Relaxed structures from a DFT study of an adlayer of C6H6 on Ru(10-11)

They can include metastable forms and reference structures, such as a clean host or a free molecule. Learned potentials proposed many of the starting structures, and made any amorphous part.

A slab (C12H12Ru96), relaxed in rev-vdW-DF2 with the first 48 atoms held:
120
Lattice="12.7002 0 0 -2.2867 12.4927 0 0 0 25" pbc="T T F"
Ru -0.196 1.928 6
Ru 6.154 1.928 6
Ru 1.54 4.01 6
Ru 7.89 4.01 6
Ru 3.275 6.092 6
Ru 9.625 6.092 6
Ru -1.339 8.174 6
Ru 5.011 8.174 6
Ru 0.396 10.256 6
Ru 6.746 10.256 6
Ru 2.132 12.338 6
Ru 8.482 12.338 6
Ru 2.401 1.528 6.343
Ru 8.751 1.528 6.343
Ru 4.136 3.61 6.343
Ru 10.486 3.61 6.343
Ru -0.478 5.692 6.343
Ru 5.872 5.692 6.343
Ru 1.257 7.774 6.343
Ru 7.607 7.774 6.343
Ru 2.993 9.856 6.343
Ru 9.343 9.856 6.343
Ru -1.622 11.938 6.343
Ru 4.728 11.938 6.343
Ru 4.419 1.61 8.058
Ru 10.769 1.61 8.058
Ru -0.196 3.692 8.058
Ru 6.154 3.692 8.058
Ru 1.54 5.774 8.058
Ru 7.89 5.774 8.058
Ru 3.275 7.856 8.058
Ru 9.625 7.856 8.058
Ru -1.339 9.939 8.058
Ru 5.011 9.939 8.058
Ru 0.396 12.021 8.058
Ru 6.746 12.021 8.058
Ru 0.665 1.21 8.401
Ru 7.015 1.21 8.401
Ru 2.401 3.292 8.401
Ru 8.751 3.292 8.401
Ru 4.136 5.374 8.401
Ru 10.486 5.374 8.401
Ru -0.478 7.456 8.401
Ru 5.872 7.456 8.401
Ru 1.257 9.539 8.401
Ru 7.607 9.539 8.401
Ru 2.993 11.621 8.401
Ru 9.343 11.621 8.401
Ru 9.031 1.299 10.147
Ru 10.739 3.389 10.104
Ru -0.224 5.477 10.101
Ru 7.888 7.546 10.148
Ru 9.596 9.635 10.104
Ru -1.367 11.723 10.101
Ru 2.665 1.3 10.156
Ru 4.413 3.382 10.152
Ru 6.153 5.465 10.156
Ru 1.522 7.546 10.156
Ru 3.27 9.629 10.152
Ru 5.009 11.711 10.156
Ru 5.258 0.896 10.484
Ru 11.649 0.902 10.49
Ru 0.648 2.996 10.508
Ru 7 2.975 10.476
Ru 2.378 5.052 10.51
Ru 8.747 5.058 10.471
Ru 4.114 7.142 10.484
Ru 10.505 7.149 10.49
Ru -0.495 9.243 10.508
Ru 5.857 9.221 10.476
Ru 1.235 11.298 10.51
Ru 7.603 11.304 10.471
Ru 7.334 0.954 12.144
Ru 9.072 3.022 12.132
Ru 4.467 5.127 12.139
Ru 10.775 5.093 12.108
Ru 6.19 7.2 12.144
Ru 7.929 9.268 12.132
Ru 9.632 11.34 12.108
Ru 3.323 11.373 12.139
Ru 0.942 0.928 12.162
Ru 2.717 3.069 12.175
Ru -0.202 7.174 12.162
Ru 1.574 9.315 12.175
Ru 9.878 0.556 12.419
Ru 5.34 2.673 12.42
Ru 7.027 4.74 12.426
Ru 8.734 6.802 12.419
Ru 4.197 8.919 12.42
Ru 5.884 10.986 12.426
Ru 3.596 0.565 12.454
Ru 11.609 2.634 12.539
Ru 0.661 4.687 12.521
Ru 2.453 6.811 12.454
Ru 10.466 8.88 12.539
Ru -0.482 10.934 12.521
C 2.252 1.688 14.215
C 1.109 7.934 14.215
C 0.92 1.125 14.311
C 2.482 3.109 14.336
C -0.224 7.371 14.311
C 1.338 9.356 14.337
H 3.103 1.03 14.531
C -0.222 2.026 14.469
C 1.336 4.007 14.485
H 1.96 7.277 14.531
C -1.366 8.272 14.469
C 0.192 10.254 14.485
C -0.003 3.453 14.554
C -1.147 9.699 14.554
H 0.827 0.131 14.759
H 3.435 3.431 14.766
H -0.316 6.378 14.759
H 2.291 9.678 14.767
H 11.604 1.618 14.987
H 1.526 4.931 15.042
H 10.461 7.864 14.988
H 0.382 11.178 15.042
H 11.928 4.045 15.051
H 10.784 10.291 15.051

A slab (C18H18Ru96), relaxed in rev-vdW-DF2 with the first 48 atoms held:
132
Lattice="12.7002 0 0 -2.2867 12.4927 0 0 0 25" pbc="T T F"
Ru -0.196 1.928 6
Ru 6.154 1.928 6
Ru 1.54 4.01 6
Ru 7.89 4.01 6
Ru 3.275 6.092 6
Ru 9.625 6.092 6
Ru -1.339 8.174 6
Ru 5.011 8.174 6
Ru 0.396 10.256 6
Ru 6.746 10.256 6
Ru 2.132 12.338 6
Ru 8.482 12.338 6
Ru 2.401 1.528 6.343
Ru 8.751 1.528 6.343
Ru 4.136 3.61 6.343
Ru 10.486 3.61 6.343
Ru -0.478 5.692 6.343
Ru 5.872 5.692 6.343
Ru 1.257 7.774 6.343
Ru 7.607 7.774 6.343
Ru 2.993 9.856 6.343
Ru 9.343 9.856 6.343
Ru -1.622 11.938 6.343
Ru 4.728 11.938 6.343
Ru 4.419 1.61 8.058
Ru 10.769 1.61 8.058
Ru -0.196 3.692 8.058
Ru 6.154 3.692 8.058
Ru 1.54 5.774 8.058
Ru 7.89 5.774 8.058
Ru 3.275 7.856 8.058
Ru 9.625 7.856 8.058
Ru -1.339 9.939 8.058
Ru 5.011 9.939 8.058
Ru 0.396 12.021 8.058
Ru 6.746 12.021 8.058
Ru 0.665 1.21 8.401
Ru 7.015 1.21 8.401
Ru 2.401 3.292 8.401
Ru 8.751 3.292 8.401
Ru 4.136 5.374 8.401
Ru 10.486 5.374 8.401
Ru -0.478 7.456 8.401
Ru 5.872 7.456 8.401
Ru 1.257 9.539 8.401
Ru 7.607 9.539 8.401
Ru 2.993 11.621 8.401
Ru 9.343 11.621 8.401
Ru 2.677 1.308 10.126
Ru 9.018 1.301 10.135
Ru 4.405 3.382 10.139
Ru 6.131 5.464 10.138
Ru 1.522 7.545 10.145
Ru 7.89 7.539 10.142
Ru 3.27 9.637 10.145
Ru -1.348 11.718 10.143
Ru 10.762 3.391 10.152
Ru -0.193 5.455 10.158
Ru 9.611 9.627 10.171
Ru 4.983 11.72 10.17
Ru 5.271 0.905 10.507
Ru 11.605 0.893 10.486
Ru 0.653 2.966 10.473
Ru 7.017 2.965 10.481
Ru 2.399 5.066 10.471
Ru 8.778 5.068 10.5
Ru 10.484 7.123 10.486
Ru 4.126 7.154 10.478
Ru -0.496 9.235 10.473
Ru 5.878 9.242 10.475
Ru 1.25 11.301 10.482
Ru 7.592 11.307 10.484
Ru 0.988 0.961 12.116
Ru 9.044 3.04 12.131
Ru 2.7 3.056 12.115
Ru 4.434 5.122 12.141
Ru 6.148 7.19 12.123
Ru -0.168 7.251 12.134
Ru 1.556 9.269 12.128
Ru 7.293 0.951 12.218
Ru 10.809 5.108 12.225
Ru 7.892 9.237 12.19
Ru 3.283 11.38 12.212
Ru 9.673 11.407 12.196
Ru 9.88 0.581 12.413
Ru 7.003 4.76 12.398
Ru 8.722 6.765 12.403
Ru 2.429 6.858 12.406
Ru 4.123 8.873 12.413
Ru 5.873 10.937 12.432
Ru -0.444 10.983 12.405
Ru 3.518 0.574 12.494
Ru 11.65 2.575 12.533
Ru 5.287 2.69 12.499
Ru 0.805 4.755 12.521
Ru 10.511 8.885 12.549
C 7.573 10.354 14.102
C 8.509 11.493 14.11
C 6.892 0.482 14.33
C 8.075 9.013 14.34
C 9.92 11.248 14.342
C 3.658 11.85 14.33
C 6.377 1.836 14.433
C 10.711 4.671 14.405
C -0.927 5.628 14.422
C 2.237 12.134 14.429
C 11.036 3.25 14.544
H 6.543 10.547 14.493
H 8.109 12.462 14.496
C 4.027 0.985 14.572
C 4.97 2.103 14.573
C -0.297 2.821 14.591
C 0.769 3.817 14.561
C 0.447 5.212 14.592
H -1.161 6.678 14.622
C 9.504 8.783 14.565
C 10.415 9.884 14.561
H 9.712 4.993 14.715
H 7.376 8.277 14.746
H 7.853 0.309 14.827
H 7.077 2.605 14.766
H 3.989 10.927 14.819
H 1.598 11.312 14.758
H -2.182 12.065 14.756
H 1.762 3.506 14.899
H -0.063 1.847 15.031
H 10.261 2.601 14.959
H 1.164 5.938 14.982
H 3.081 1.122 15.105
H 4.677 3.017 15.098
H 9.779 7.874 15.107
H -1.328 9.777 15.081

A slab (C18H18Ru96), relaxed in rev-vdW-DF2 with the first 48 atoms held:
132
Lattice="12.7002 0 0 -2.2867 12.4927 0 0 0 25" pbc="T T F"
Ru -0.196 1.928 6
Ru 6.154 1.928 6
Ru 1.54 4.01 6
Ru 7.89 4.01 6
Ru 3.275 6.092 6
Ru 9.625 6.092 6
Ru -1.339 8.174 6
Ru 5.011 8.174 6
Ru 0.396 10.256 6
Ru 6.746 10.256 6
Ru 2.132 12.338 6
Ru 8.482 12.338 6
Ru 2.401 1.528 6.343
Ru 8.751 1.528 6.343
Ru 4.136 3.61 6.343
Ru 10.486 3.61 6.343
Ru -0.478 5.692 6.343
Ru 5.872 5.692 6.343
Ru 1.257 7.774 6.343
Ru 7.607 7.774 6.343
Ru 2.993 9.856 6.343
Ru 9.343 9.856 6.343
Ru -1.622 11.938 6.343
Ru 4.728 11.938 6.343
Ru 4.419 1.61 8.058
Ru 10.769 1.61 8.058
Ru -0.196 3.692 8.058
Ru 6.154 3.692 8.058
Ru 1.54 5.774 8.058
Ru 7.89 5.774 8.058
Ru 3.275 7.856 8.058
Ru 9.625 7.856 8.058
Ru -1.339 9.939 8.058
Ru 5.011 9.939 8.058
Ru 0.396 12.021 8.058
Ru 6.746 12.021 8.058
Ru 0.665 1.21 8.401
Ru 7.015 1.21 8.401
Ru 2.401 3.292 8.401
Ru 8.751 3.292 8.401
Ru 4.136 5.374 8.401
Ru 10.486 5.374 8.401
Ru -0.478 7.456 8.401
Ru 5.872 7.456 8.401
Ru 1.257 9.539 8.401
Ru 7.607 9.539 8.401
Ru 2.993 11.621 8.401
Ru 9.343 11.621 8.401
Ru 2.677 1.308 10.126
Ru 9.018 1.301 10.135
Ru 4.405 3.382 10.139
Ru 6.131 5.464 10.138
Ru 1.522 7.545 10.145
Ru 7.89 7.539 10.142
Ru 3.27 9.637 10.145
Ru -1.348 11.718 10.143
Ru 10.762 3.391 10.153
Ru -0.193 5.456 10.158
Ru 9.611 9.627 10.171
Ru 4.983 11.72 10.17
Ru 5.271 0.905 10.507
Ru 11.605 0.893 10.486
Ru 0.653 2.966 10.472
Ru 7.017 2.965 10.481
Ru 2.4 5.066 10.471
Ru 8.778 5.068 10.5
Ru 10.484 7.123 10.486
Ru 4.126 7.155 10.478
Ru -0.496 9.235 10.474
Ru 5.878 9.242 10.475
Ru 1.25 11.301 10.482
Ru 7.592 11.307 10.483
Ru 0.988 0.961 12.115
Ru 9.045 3.04 12.131
Ru 2.7 3.056 12.115
Ru 4.434 5.122 12.141
Ru 6.149 7.19 12.123
Ru -0.168 7.251 12.134
Ru 1.556 9.269 12.128
Ru 7.293 0.951 12.219
Ru 10.81 5.108 12.225
Ru 7.891 9.237 12.189
Ru 3.282 11.38 12.212
Ru 9.673 11.407 12.196
Ru 9.88 0.582 12.413
Ru 7.003 4.761 12.398
Ru 8.723 6.765 12.403
Ru 2.429 6.858 12.405
Ru 4.124 8.873 12.413
Ru 5.873 10.937 12.432
Ru -0.444 10.984 12.405
Ru 3.518 0.575 12.494
Ru 11.651 2.575 12.534
Ru 5.287 2.691 12.498
Ru 0.806 4.756 12.521
Ru 10.511 8.885 12.549
C 7.572 10.355 14.101
C 8.509 11.493 14.109
C 6.889 0.48 14.33
C 8.073 9.014 14.34
C 9.92 11.247 14.342
C 3.652 11.85 14.33
C 6.378 1.836 14.433
C 10.715 4.67 14.406
C -0.926 5.629 14.423
C 2.231 12.139 14.431
C 11.043 3.249 14.546
H 6.542 10.548 14.492
H 8.11 12.463 14.495
C 4.026 0.991 14.573
C 4.972 2.107 14.573
C -0.289 2.824 14.59
C 0.775 3.822 14.56
C 0.45 5.216 14.591
H -1.163 6.678 14.624
C 9.502 8.783 14.566
C 10.414 9.883 14.561
H 9.715 4.989 14.716
H 7.373 8.278 14.746
H 7.85 0.304 14.827
H 7.08 2.603 14.766
H 3.981 10.927 14.82
H 1.591 11.319 14.76
H -2.181 12.063 14.756
H 1.768 3.514 14.899
H -0.052 1.85 15.028
H 10.27 2.598 14.962
H 1.165 5.944 14.98
H 3.079 1.131 15.104
H 4.681 3.022 15.098
H 9.776 7.873 15.107
H -1.33 9.774 15.081

A slab (C18H18Ru96), relaxed in rev-vdW-DF2 with the first 48 atoms held:
132
Lattice="12.7002 0 0 -2.2867 12.4927 0 0 0 25" pbc="T T F"
Ru -0.196 1.928 6
Ru 6.154 1.928 6
Ru 1.54 4.01 6
Ru 7.89 4.01 6
Ru 3.275 6.092 6
Ru 9.625 6.092 6
Ru -1.339 8.174 6
Ru 5.011 8.174 6
Ru 0.396 10.256 6
Ru 6.746 10.256 6
Ru 2.132 12.338 6
Ru 8.482 12.338 6
Ru 2.401 1.528 6.343
Ru 8.751 1.528 6.343
Ru 4.136 3.61 6.343
Ru 10.486 3.61 6.343
Ru -0.478 5.692 6.343
Ru 5.872 5.692 6.343
Ru 1.257 7.774 6.343
Ru 7.607 7.774 6.343
Ru 2.993 9.856 6.343
Ru 9.343 9.856 6.343
Ru -1.622 11.938 6.343
Ru 4.728 11.938 6.343
Ru 4.419 1.61 8.058
Ru 10.769 1.61 8.058
Ru -0.196 3.692 8.058
Ru 6.154 3.692 8.058
Ru 1.54 5.774 8.058
Ru 7.89 5.774 8.058
Ru 3.275 7.856 8.058
Ru 9.625 7.856 8.058
Ru -1.339 9.939 8.058
Ru 5.011 9.939 8.058
Ru 0.396 12.021 8.058
Ru 6.746 12.021 8.058
Ru 0.665 1.21 8.401
Ru 7.015 1.21 8.401
Ru 2.401 3.292 8.401
Ru 8.751 3.292 8.401
Ru 4.136 5.374 8.401
Ru 10.486 5.374 8.401
Ru -0.478 7.456 8.401
Ru 5.872 7.456 8.401
Ru 1.257 9.539 8.401
Ru 7.607 9.539 8.401
Ru 2.993 11.621 8.401
Ru 9.343 11.621 8.401
Ru 2.665 1.308 10.139
Ru 4.413 3.388 10.139
Ru 10.756 3.374 10.141
Ru -0.202 5.474 10.145
Ru 1.536 7.544 10.125
Ru 7.87 7.549 10.138
Ru 3.253 9.627 10.137
Ru 4.996 11.712 10.134
Ru 9.027 1.297 10.171
Ru 6.128 5.476 10.171
Ru 9.631 9.633 10.167
Ru -1.343 11.695 10.162
Ru 5.286 0.909 10.485
Ru 11.623 0.869 10.505
Ru 0.64 2.974 10.483
Ru 7.012 2.99 10.474
Ru 2.41 5.054 10.476
Ru 8.732 5.051 10.481
Ru 4.126 7.148 10.507
Ru 10.464 7.149 10.472
Ru -0.482 9.209 10.463
Ru 5.872 9.227 10.487
Ru 1.25 11.315 10.472
Ru 7.625 11.31 10.501
Ru 0.98 0.985 12.125
Ru 2.686 3.032 12.139
Ru 10.802 5.149 12.122
Ru -0.157 7.181 12.123
Ru 1.547 9.288 12.113
Ru 7.906 9.281 12.122
Ru 3.266 11.359 12.126
Ru 7.274 0.93 12.183
Ru 9.092 3.064 12.186
Ru 4.432 5.139 12.206
Ru 6.15 7.207 12.221
Ru 9.669 11.346 12.268
Ru 3.55 0.601 12.395
Ru 5.236 2.631 12.434
Ru 11.68 2.683 12.409
Ru 0.642 4.731 12.414
Ru 7.062 4.747 12.434
Ru 8.748 6.809 12.39
Ru 5.864 10.955 12.394
Ru 9.892 0.562 12.54
Ru 2.372 6.81 12.501
Ru 10.505 8.775 12.533
Ru 4.132 8.933 12.494
Ru -0.343 10.997 12.523
C 6.936 2.067 14.082
C 7.908 3.177 14.09
C 7.402 0.714 14.326
C 9.311 2.897 14.339
C 4.777 5.601 14.33
C 5.729 6.723 14.329
C 3.357 5.889 14.441
C 5.217 8.08 14.426
C 9.505 10.695 14.439
C 10.466 11.75 14.442
C 8.824 0.446 14.55
H 5.909 2.295 14.473
H 7.547 4.159 14.489
C 9.767 1.521 14.564
C 2.865 7.232 14.58
C 3.809 8.349 14.569
C -1.349 9.007 14.576
C 9.951 9.31 14.572
C -0.375 10.091 14.562
C -0.818 11.453 14.58
H 12.431 0.27 14.692
H 8.48 10.917 14.736
H 4.396 12.489 14.731
H 9.921 3.702 14.756
H 5.106 4.682 14.827
H 2.716 5.069 14.767
H 6.692 6.546 14.819
H 5.92 8.844 14.764
H 0.635 9.867 14.919
H -1.021 8.036 14.956
H 9.246 8.589 14.99
H -0.171 12.234 14.984
H 10.698 1.395 15.122
H 1.915 7.372 15.104
H 3.517 9.261 15.1
H 6.783 12.019 15.088

A slab (C18H18Ru96), relaxed in rev-vdW-DF2 with the first 48 atoms held:
132
Lattice="12.7002 0 0 -2.2867 12.4927 0 0 0 25" pbc="T T F"
Ru -0.196 1.928 6
Ru 6.154 1.928 6
Ru 1.54 4.01 6
Ru 7.89 4.01 6
Ru 3.275 6.092 6
Ru 9.625 6.092 6
Ru -1.339 8.174 6
Ru 5.011 8.174 6
Ru 0.396 10.256 6
Ru 6.746 10.256 6
Ru 2.132 12.338 6
Ru 8.482 12.338 6
Ru 2.401 1.528 6.343
Ru 8.751 1.528 6.343
Ru 4.136 3.61 6.343
Ru 10.486 3.61 6.343
Ru -0.478 5.692 6.343
Ru 5.872 5.692 6.343
Ru 1.257 7.774 6.343
Ru 7.607 7.774 6.343
Ru 2.993 9.856 6.343
Ru 9.343 9.856 6.343
Ru -1.622 11.938 6.343
Ru 4.728 11.938 6.343
Ru 4.419 1.61 8.058
Ru 10.769 1.61 8.058
Ru -0.196 3.692 8.058
Ru 6.154 3.692 8.058
Ru 1.54 5.774 8.058
Ru 7.89 5.774 8.058
Ru 3.275 7.856 8.058
Ru 9.625 7.856 8.058
Ru -1.339 9.939 8.058
Ru 5.011 9.939 8.058
Ru 0.396 12.021 8.058
Ru 6.746 12.021 8.058
Ru 0.665 1.21 8.401
Ru 7.015 1.21 8.401
Ru 2.401 3.292 8.401
Ru 8.751 3.292 8.401
Ru 4.136 5.374 8.401
Ru 10.486 5.374 8.401
Ru -0.478 7.456 8.401
Ru 5.872 7.456 8.401
Ru 1.257 9.539 8.401
Ru 7.607 9.539 8.401
Ru 2.993 11.621 8.401
Ru 9.343 11.621 8.401
Ru 9.026 1.299 10.141
Ru 10.741 3.388 10.105
Ru -0.225 5.477 10.102
Ru 1.525 7.551 10.148
Ru 3.251 9.645 10.103
Ru 9.597 9.637 10.104
Ru -1.36 11.728 10.105
Ru 4.992 11.729 10.104
Ru 2.671 1.294 10.154
Ru 4.409 3.378 10.151
Ru 6.149 5.466 10.151
Ru 7.885 7.55 10.154
Ru 5.266 0.895 10.474
Ru 11.647 0.903 10.49
Ru 0.654 2.993 10.507
Ru 6.999 2.989 10.472
Ru 2.381 5.051 10.51
Ru 8.746 5.07 10.474
Ru 4.138 7.159 10.509
Ru 10.496 7.154 10.502
Ru -0.504 9.242 10.503
Ru 5.852 9.229 10.507
Ru 1.245 11.291 10.502
Ru 7.599 11.284 10.49
Ru 7.344 0.938 12.131
Ru 9.078 3.018 12.131
Ru 4.459 5.105 12.134
Ru 10.792 5.089 12.11
Ru 3.33 11.372 12.109
Ru 9.66 11.356 12.104
Ru 0.952 0.931 12.161
Ru 2.723 3.052 12.183
Ru -0.192 7.169 12.161
Ru 6.164 7.183 12.181
Ru 1.592 9.31 12.16
Ru 7.933 9.306 12.162
Ru 3.608 0.556 12.448
Ru 9.89 0.579 12.411
Ru 5.344 2.656 12.415
Ru 7.028 4.676 12.415
Ru 2.433 6.794 12.44
Ru 8.78 6.762 12.448
Ru 11.615 2.633 12.541
Ru 0.677 4.685 12.522
Ru 4.192 8.903 12.524
Ru 10.537 8.891 12.518
Ru -0.458 10.937 12.518
Ru 5.894 11.005 12.541
C 2.261 1.711 14.228
C 1.086 7.909 14.203
C 7.41 7.886 14.226
C 0.935 1.129 14.309
C 2.47 3.134 14.348
C -0.26 7.389 14.314
C 6.051 7.412 14.344
C 1.365 9.326 14.312
C 7.732 9.297 14.311
H 3.118 1.066 14.541
C -0.219 2.017 14.47
C 1.313 4.019 14.494
H 1.911 7.218 14.517
H 8.205 7.165 14.539
C -1.375 8.326 14.475
C 4.965 8.383 14.493
C -1.106 9.748 14.55
C 0.248 10.261 14.474
C 6.643 10.264 14.47
C -0.019 3.445 14.559
C 5.278 9.798 14.559
H 0.857 0.137 14.764
H 3.422 3.47 14.771
H -0.381 6.397 14.76
H 5.901 6.415 14.77
H 2.319 9.617 14.761
H 8.693 9.561 14.764
H 11.61 1.597 14.982
H 10.461 7.947 15.032
H 0.471 11.179 15.028
H 6.891 11.197 14.987
H 11.902 4.03 15.051
H 1.487 4.941 15.062
H 4.09 8.037 15.056
H -1.847 10.37 15.056
H 4.557 10.454 15.05

A slab (C24H24Ru96), relaxed in rev-vdW-DF2 with the first 48 atoms held:
144
Lattice="12.7002 0 0 -2.2867 12.4927 0 0 0 25" pbc="T T F"
Ru -0.196 1.928 6
Ru 6.154 1.928 6
Ru 1.54 4.01 6
Ru 7.89 4.01 6
Ru 3.275 6.092 6
Ru 9.625 6.092 6
Ru -1.339 8.174 6
Ru 5.011 8.174 6
Ru 0.396 10.256 6
Ru 6.746 10.256 6
Ru 2.132 12.338 6
Ru 8.482 12.338 6
Ru 2.401 1.528 6.343
Ru 8.751 1.528 6.343
Ru 4.136 3.61 6.343
Ru 10.486 3.61 6.343
Ru -0.478 5.692 6.343
Ru 5.872 5.692 6.343
Ru 1.257 7.774 6.343
Ru 7.607 7.774 6.343
Ru 2.993 9.856 6.343
Ru 9.343 9.856 6.343
Ru -1.622 11.938 6.343
Ru 4.728 11.938 6.343
Ru 4.419 1.61 8.058
Ru 10.769 1.61 8.058
Ru -0.196 3.692 8.058
Ru 6.154 3.692 8.058
Ru 1.54 5.774 8.058
Ru 7.89 5.774 8.058
Ru 3.275 7.856 8.058
Ru 9.625 7.856 8.058
Ru -1.339 9.939 8.058
Ru 5.011 9.939 8.058
Ru 0.396 12.021 8.058
Ru 6.746 12.021 8.058
Ru 0.665 1.21 8.401
Ru 7.015 1.21 8.401
Ru 2.401 3.292 8.401
Ru 8.751 3.292 8.401
Ru 4.136 5.374 8.401
Ru 10.486 5.374 8.401
Ru -0.478 7.456 8.401
Ru 5.872 7.456 8.401
Ru 1.257 9.539 8.401
Ru 7.607 9.539 8.401
Ru 2.993 11.621 8.401
Ru 9.343 11.621 8.401
Ru 2.673 1.3 10.146
Ru 9.024 1.3 10.146
Ru 4.391 3.391 10.104
Ru 10.74 3.39 10.105
Ru -0.217 5.481 10.105
Ru 6.133 5.481 10.105
Ru 1.53 7.547 10.146
Ru 7.88 7.547 10.146
Ru 3.248 9.637 10.104
Ru 9.597 9.636 10.105
Ru -1.36 11.727 10.105
Ru 4.99 11.728 10.105
Ru 5.289 0.905 10.501
Ru 11.639 0.905 10.5
Ru 0.643 2.992 10.5
Ru 6.994 2.993 10.5
Ru 2.39 5.045 10.5
Ru 8.74 5.045 10.501
Ru 4.145 7.151 10.501
Ru 10.496 7.151 10.5
Ru -0.501 9.239 10.5
Ru 5.85 9.239 10.5
Ru 1.246 11.291 10.5
Ru 7.597 11.292 10.501
Ru 4.465 5.1 12.107
Ru 10.815 5.1 12.107
Ru 3.322 11.347 12.107
Ru 9.672 11.346 12.107
Ru 0.961 0.924 12.162
Ru 7.311 0.926 12.162
Ru 2.734 3.052 12.161
Ru 9.084 3.052 12.163
Ru -0.183 7.171 12.162
Ru 6.168 7.173 12.162
Ru 1.59 9.299 12.162
Ru 7.941 9.299 12.163
Ru 3.585 0.54 12.434
Ru 9.935 0.541 12.433
Ru 2.441 6.787 12.434
Ru 8.792 6.787 12.433
Ru 5.335 2.639 12.52
Ru 11.686 2.638 12.521
Ru 0.694 4.686 12.521
Ru 7.043 4.688 12.52
Ru 4.192 8.885 12.52
Ru 10.542 8.884 12.521
Ru -0.45 10.933 12.521
Ru 5.9 10.935 12.521
C 2.224 1.667 14.211
C 8.575 1.68 14.213
C 1.08 7.915 14.211
C 7.432 7.927 14.212
C 0.879 1.142 14.317
C 7.231 1.154 14.317
C 2.499 3.085 14.316
C 8.851 3.097 14.318
C -0.264 7.389 14.317
C 6.087 7.401 14.317
C 1.355 9.333 14.316
C 7.707 9.344 14.318
H 3.048 0.98 14.523
H 9.4 0.992 14.524
C -0.239 2.077 14.481
C 6.112 2.088 14.481
C 1.379 4.017 14.48
C 7.73 4.029 14.482
H 1.905 7.228 14.524
H 8.256 7.239 14.525
C -1.383 8.323 14.481
C 4.969 8.335 14.481
C 0.235 10.264 14.481
C 6.587 10.276 14.483
C 0.028 3.499 14.556
C 6.379 3.511 14.556
C -1.117 9.746 14.556
C 5.236 9.758 14.556
H 0.764 0.15 14.764
H 7.117 0.162 14.765
H 3.454 3.376 14.764
H 9.805 3.389 14.766
H -0.379 6.397 14.765
H 5.973 6.409 14.766
H 2.31 9.624 14.764
H 8.662 9.635 14.767
H 5.25 1.709 15.042
H 11.599 1.698 15.04
H 1.597 4.932 15.041
H 7.947 4.945 15.042
H 10.456 7.944 15.041
H 4.107 7.957 15.043
H 0.452 11.18 15.043
H 6.804 11.192 15.043
H -0.718 4.121 15.056
H 5.632 4.132 15.055
H -1.862 10.367 15.058
H 4.49 10.379 15.056
